Relaxed point defects in La6Ni4RuAl3Sn (P-6m2)

Each is one defect in a periodic cell, named by the atoms that it adds and removes. Nearby atoms may have rearranged, and its site needn't be the most stable one. Unless it was free, the lattice is the bulk crystal's, which may come from another functional.

One interstitial H atom (Al3HLa6Ni4RuSn), relaxed in r2SCAN with the lattice free:
16
Lattice="0 0 4.25 5.1103 8.381 0 -4.703 8.1458 0" pbc="T T T"
Al -0.071 1.548 2.07
La -1.826 4.369 2.07
La 1.84 4.471 2.07
Al -3.391 7.299 2.07
La 0.095 7.493 2.07
Al 3.709 7.565 2.07
Sn 0.036 10.875 2.07
Ni 0.025 2.902 4.195
Ru 0.449 5.682 4.195
Ni -2.171 6.706 4.195
Ni 2.628 6.94 4.195
Ni 5.025 8.324 4.195
La -2.267 9.545 4.195
La 2.449 9.754 4.195
H 2.305 12.184 4.195
La 0.272 13.525 4.195
